Relaxed surfaces of Sr2Ta2O7 (Fd-3m)

Miller indices refer to the conventional cell with roughly a = 10.6 Å. A slab's termination, or an adsorbate's site, needn't be the most stable one. Unless it was free, the lattice is the bulk crystal's, which may come from another functional.

A (111) slab (56 O, 16 Sr and 16 Ta atoms), relaxed in r2SCAN with the first 32 atoms held:
88
Lattice="7.5233 0 0 0 13.0307 0 0 0 27.6855" pbc="T T F"
Ta 0 2.172 11.925
Ta 3.762 2.172 11.925
Sr 1.881 5.429 11.925
Ta 5.642 5.429 11.925
Ta 0 8.687 11.925
Ta 3.762 8.687 11.925
Ta 1.881 11.945 11.925
Sr 5.642 11.945 11.925
O 5.642 1.631 12.307
O 4.234 4.071 12.307
O 7.051 4.071 12.307
O 1.881 8.146 12.307
O 0.472 10.586 12.307
O 3.29 10.586 12.307
O 0.472 1.899 13.843
O 3.29 1.899 13.843
O 5.642 5.975 13.843
O 4.234 8.415 13.843
O 7.051 8.415 13.843
O 1.881 12.49 13.843
O 1.881 5.429 14.228
O 5.642 11.945 14.228
Ta 1.881 1.086 14.996
Sr 5.642 1.086 14.996
Sr 0 4.344 14.996
Sr 3.762 4.344 14.996
Sr 1.881 7.601 14.996
Ta 5.642 7.601 14.996
Sr 0 10.859 14.996
Sr 3.762 10.859 14.996
O 5.642 3.258 15.764
O 1.881 9.773 15.764
O 1.964 9.819 7.472
O 5.759 1.663 7.833
O 4.378 4.108 7.839
O 5.686 7.581 7.886
O 1.907 1.128 7.969
Sr 3.83 0.117 8.559
Sr 3.933 6.335 8.669
Sr 0.001 0.241 8.817
Sr 2.008 3.221 8.828
Sr 5.617 9.625 8.802
Ta 5.461 3.1 8.919
Sr 7.373 6.513 8.953
Ta 1.892 9.784 9.221
O 1.862 5.522 9.433
O 5.658 11.856 9.413
O 0.346 8.898 9.877
O 3.412 8.899 9.888
O 1.904 11.532 9.872
O 4.111 2.319 9.957
O 7.155 2.552 9.993
O 5.736 4.927 10.019
O 0.467 0.249 11.486
O 3.291 0.245 11.516
O 1.905 2.726 11.515
O 4.227 6.815 11.503
O 7.073 6.82 11.526
O 5.644 9.234 11.493
O 0.536 0.209 16.007
O 3.416 0.151 16.011
O 1.974 2.674 16.022
O 4.12 6.81 16.026
O 5.547 9.328 16.038
O 6.972 6.889 16.061
O 7.052 11.056 17.646
O 5.63 0.504 17.693
O 0.425 4.638 17.744
O 3.302 4.686 17.686
Ta 3.717 0.065 17.853
Ta 3.796 6.534 17.863
O 1.907 7.093 17.863
Ta 5.68 9.716 17.88
O 4.313 11.139 18.043
Sr 5.672 3.237 18.125
Sr 1.856 9.786 18.16
O 3.364 1.844 18.344
Ta 1.832 3.287 18.296
O 1.965 12.43 18.336
Ta 0.002 13.024 18.285
O 0.422 1.909 18.363
O 5.55 5.995 18.423
Ta 0.013 6.475 18.43
O 4.232 8.426 18.382
O 7.021 8.494 18.448
O 7.125 12.651 19.932
O 2.013 3.693 19.962
O 0.321 6.31 20.11

A (211) slab (70 O, 20 Sr and 20 Ta atoms), relaxed in r2SCAN:
110
Lattice="7.5233 0 0 0 18.4282 0 0 0 26.2589" pbc="T T F"
O 1.839 9.868 6.662
Sr 6.012 0.666 7.773
O 5.254 14.572 7.825
O 0.001 2.449 8.002
O 0.566 7.256 7.955
O 3.085 7.263 7.966
O 3.928 2.041 8.146
Ta 1.818 8.851 8.069
O 7.33 16.657 8.115
Sr 5.549 5.961 8.586
O 1.979 13.318 8.795
Sr 1.943 15.472 8.888
Ta 1.825 6.134 8.977
Ta 5.964 15.743 8.995
Sr 4.111 12.618 9.13
O 3.189 4.811 9.231
O 0.372 4.949 9.449
O 5.054 17.435 9.36
O 5.569 3.629 9.521
O 3.12 9.521 9.468
O 0.585 9.566 9.489
Ta 3.756 2.91 9.728
Ta 7.446 2.997 9.741
Sr 0.244 12.27 9.883
O 6.845 1.063 10.168
O 7.133 14.793 10.207
O 1.799 2.64 10.266
O 4.271 15.05 10.265
O 1.861 7.18 10.511
O 4.006 1.126 10.595
O 5.547 6.913 10.619
O 5.616 11.643 10.716
Sr 5.576 9.275 10.836
Sr 1.711 0.073 10.982
Ta 1.913 9.315 11.02
Ta 5.458 0.034 11.104
O 1.835 11.156 11.483
O 1.867 15.781 11.533
O 6.953 17.156 11.647
O 7.03 3.377 11.783
O 4.169 3.47 11.803
Sr 7.386 6.023 11.91
Sr 3.757 6.06 12.007
Ta 3.767 15.339 12.041
O 4.183 17.249 12.019
Ta 7.497 15.334 12.129
O 3.342 8.872 12.191
O 0.422 8.821 12.256
O 0.467 13.422 12.346
O 3.276 13.457 12.411
O 5.657 1.072 12.737
O 5.646 14.926 12.691
O 1.766 0.688 13.108
Sr 1.843 3.071 13.129
Ta 5.588 3.071 13.129
Ta 1.904 12.285 13.129
Sr 5.57 12.285 13.129
O 1.766 5.455 13.151
O 5.657 5.071 13.522
O 5.646 9.645 13.568
O 3.276 11.114 13.848
O 0.467 11.149 13.913
O 0.422 15.75 14.002
Ta 7.497 9.237 14.13
O 3.342 15.699 14.068
O 4.183 7.322 14.24
Ta 3.767 9.232 14.218
Sr 3.757 0.083 14.252
Sr 7.386 0.12 14.349
O 4.169 2.673 14.456
O 7.03 2.766 14.476
O 6.953 7.415 14.612
O 1.867 8.79 14.726
O 1.835 13.415 14.776
Ta 5.458 6.109 15.155
Ta 1.913 15.256 15.238
Sr 1.711 6.07 15.276
Sr 5.576 15.296 15.423
O 5.616 12.928 15.543
O 5.547 17.658 15.64
O 4.006 5.017 15.664
O 1.861 17.391 15.748
O 1.799 3.503 15.993
O 4.271 9.521 15.994
O 6.845 5.08 16.091
O 7.133 9.778 16.052
Sr 0.244 12.301 16.376
Ta 7.446 3.146 16.518
Ta 3.756 3.232 16.531
O 5.569 2.514 16.737
O 0.372 1.194 16.81
O 0.585 15.005 16.769
O 3.12 15.049 16.791
O 5.054 7.136 16.898
O 3.189 1.332 17.027
Sr 4.111 11.953 17.129
Ta 1.825 0.009 17.281
Ta 5.964 8.828 17.264
Sr 1.943 9.099 17.371
O 1.979 11.253 17.464
Sr 5.549 0.182 17.673
O 3.928 4.102 18.112
O 7.33 7.914 18.144
Ta 1.818 15.72 18.189
O 0.001 3.693 18.257
O 0.566 17.315 18.303
O 3.085 17.308 18.293
O 5.254 9.999 18.434
Sr 6.012 5.476 18.486
O 1.839 14.703 19.597

A (111) slab (28 O, 8 Sr and 8 Ta atoms), relaxed in r2SCAN with the first 18 atoms held:
44
Lattice="7.5233 0 0 -3.7616 6.5153 0 0 0 26.1498" pbc="T T F"
Sr 0 0 11.154
Sr 3.762 0 11.154
Sr -1.881 3.258 11.154
Ta 1.881 3.258 11.154
O -1.881 5.429 11.922
O 0.472 2.444 12.307
O 3.29 2.444 12.307
O 1.881 4.884 12.307
O 4.234 0.273 13.843
O 7.051 0.273 13.843
O 5.642 2.713 13.843
Ta 0 2.172 14.225
Ta 3.762 2.172 14.225
Sr -1.881 5.429 14.225
Ta 1.881 5.429 14.225
O 1.881 1.631 14.607
O 0.472 4.071 14.607
O 3.29 4.071 14.607
O 0.474 2.445 7.422
O 3.288 2.445 7.422
O 1.881 4.882 7.422
Sr 5.642 1.086 7.777
O -1.881 3.839 7.919
O -3.258 6.225 7.919
O -0.503 6.225 7.919
Ta 1.881 1.169 8.041
Ta 0.072 4.302 8.041
Ta 3.69 4.302 8.041
O 1.881 1.579 9.853
O 0.427 4.097 9.853
O 3.335 4.097 9.853
O 5.642 1.086 9.988
O -0.444 1.915 16.009
O 4.206 1.915 16.009
O 1.881 5.942 16.009
O -1.881 5.429 16.551
Sr 1.881 1.071 17.471
Ta 5.642 1.086 17.466
Sr -0.013 4.351 17.471
Sr 3.774 4.351 17.471
O 4.162 0.231 18.209
O 7.123 0.231 18.209
O 5.642 2.796 18.209
O 1.881 3.258 18.168

A (331) slab (70 O, 20 Sr and 20 Ta atoms), relaxed in r2SCAN with the first 44 atoms held:
110
Lattice="7.5233 0 0 3.7616 16.3966 0 0 0 27.4537" pbc="T T F"
O 1.881 1.508 11.514
Ta 3.762 0.863 11.666
Ta 7.523 0.863 11.666
Sr 5.642 9.061 11.666
Ta 9.404 9.061 11.666
O 5.642 0.218 11.818
O 3.29 7.875 12.431
O 7.995 7.875 12.431
O 5.642 14.026 12.429
O 9.404 13.376 12.582
O 4.234 2.481 12.732
O 7.051 2.481 12.732
Sr 1.881 3.883 12.887
Ta 5.642 3.883 12.887
Sr 3.762 12.082 12.887
Sr 7.523 12.082 12.887
O 4.234 5.286 13.041
O 7.051 5.286 13.041
O 5.642 10.787 13.192
O 9.404 10.137 13.345
O 4.234 16.288 13.343
O 7.051 16.288 13.343
O 5.642 7.548 13.955
Ta 3.762 6.904 14.107
Ta 7.523 6.904 14.107
Ta 5.642 15.102 14.107
Sr 9.404 15.102 14.107
O 1.881 6.259 14.259
O 5.642 3.67 14.869
O 4.234 13.916 14.872
O 7.051 13.916 14.872
O 1.881 3.02 15.023
O 3.29 8.521 15.173
O 7.995 8.521 15.173
Sr 3.762 1.726 15.328
Sr 7.523 1.726 15.328
Sr 5.642 9.924 15.328
Ta 9.404 9.924 15.328
O 3.29 11.327 15.482
O 7.995 11.327 15.482
O 5.642 0.431 15.633
O 4.234 5.933 15.784
O 7.051 5.933 15.784
O 5.642 16.178 15.786
O 1.881 1.267 7.517
O 3.312 7.387 7.635
O 7.972 7.387 7.635
Sr 5.642 8.486 7.782
O 3.287 10.035 7.968
O 7.998 10.035 7.968
Sr 3.882 16.3 8.043
Sr 7.403 16.3 8.043
Ta 9.404 8.425 8.052
O 9.404 15.24 8.182
O 5.642 14.603 8.52
O 4.232 3.984 8.556
O 7.053 3.984 8.556
Sr 1.881 3.022 9.023
O 5.642 10.756 9.208
O 9.404 11.938 9.275
Ta 5.642 3.181 9.407
Ta 3.694 11.219 9.392
Ta 7.591 11.219 9.392
O 5.642 7.559 9.849
O 4.264 1.698 9.973
O 7.021 1.698 9.973
Sr 3.77 6.023 9.986
Sr 7.515 6.023 9.986
O 1.881 8.116 9.952
O 4.221 12.869 10.205
O 7.064 12.869 10.205
Ta 5.642 14.335 10.333
Sr 9.404 14.327 10.362
O 4.201 15.624 10.625
O 7.084 15.624 10.625
O 1.881 4.849 10.669
O 5.642 4.298 10.938
O 3.355 10.24 10.96
O 7.93 10.24 10.96
O 9.404 13.64 16.342
Sr 1.881 4.912 16.498
Ta 5.642 4.947 16.572
Ta 3.744 12.915 16.557
Ta 7.541 12.915 16.557
O 5.642 12.314 16.738
O 9.404 9.564 17.28
O 4.131 3.604 17.395
O 7.154 3.604 17.395
O 5.642 9.153 17.591
Sr 9.404 15.74 17.65
O 4.177 14.572 17.658
O 7.108 14.572 17.658
O 3.589 0.962 17.787
O 7.696 0.962 17.787
Ta 5.642 15.757 17.792
O 5.642 5.873 18.145
Sr 3.774 7.75 18.131
Sr 7.511 7.75 18.131
O 1.881 6.446 18.172
O 3.24 12.064 18.189
O 8.045 12.064 18.189
Ta 3.764 2.459 18.753
Ta 7.521 2.459 18.753
Ta 9.404 10.618 18.851
Sr 5.642 10.92 18.988
O 1.881 2.879 19.185
O 5.642 2.293 19.429
O 5.642 16.342 19.491
O 3.334 9.856 19.688
O 7.95 9.856 19.688

A (110) slab (42 O, 12 Sr and 12 Ta atoms), relaxed in r2SCAN with the first 22 atoms held:
66
Lattice="7.5233 0 0 0 10.6395 0 0 0 25.2762" pbc="T T F"
O 4.234 1.33 11.462
O 7.051 1.33 11.462
O 0.472 9.31 11.462
O 3.29 9.31 11.462
Sr 1.881 2.66 11.934
Ta 5.642 2.66 11.934
Ta 1.881 7.98 11.934
Sr 5.642 7.98 11.934
O 4.234 3.99 12.406
O 7.051 3.99 12.406
O 0.472 6.65 12.406
O 3.29 6.65 12.406
Sr 0 0 13.815
Sr 3.762 0 13.815
O 1.881 1.33 13.815
O 5.642 1.998 13.815
O 1.881 4.657 13.815
Ta 0 5.32 13.815
Ta 3.762 5.32 13.815
O 5.642 5.982 13.815
O 1.881 8.642 13.815
O 5.642 9.31 13.815
O 4.189 3.701 7.69
O 7.096 3.701 7.69
O 0.427 6.938 7.69
O 3.334 6.938 7.69
Sr 1.881 2.533 8.112
Sr 5.642 8.107 8.112
Ta 5.642 2.787 8.338
Ta 1.881 7.852 8.338
O 4.289 1.248 8.611
O 6.996 1.248 8.611
O 0.528 9.391 8.611
O 3.234 9.391 8.611
Sr 0 5.32 9.644
Sr 3.762 5.32 9.644
Ta 0 0 9.925
Ta 3.762 0 9.925
O 1.881 3.908 9.927
O 5.642 6.732 9.927
O 1.881 0.723 10.054
O 5.642 3.48 10.118
O 1.881 7.159 10.118
O 5.642 9.917 10.054
O 4.19 4.016 15.293
O 7.095 4.016 15.293
O 0.428 6.624 15.293
O 3.333 6.624 15.293
Sr 1.881 2.826 15.66
Ta 5.642 2.871 15.712
Ta 1.881 7.768 15.712
Sr 5.642 7.813 15.66
O 4.085 1.331 16.221
O 7.2 1.331 16.221
O 0.323 9.308 16.221
O 3.438 9.308 16.221
Ta 0 0 17.382
Ta 3.762 0 17.382
O 5.642 3.299 17.486
O 1.881 7.341 17.486
O 1.881 3.954 17.683
Sr 0 5.32 17.707
Sr 3.762 5.32 17.707
O 5.642 6.686 17.683
O 1.881 0.245 17.983
O 5.642 10.395 17.983
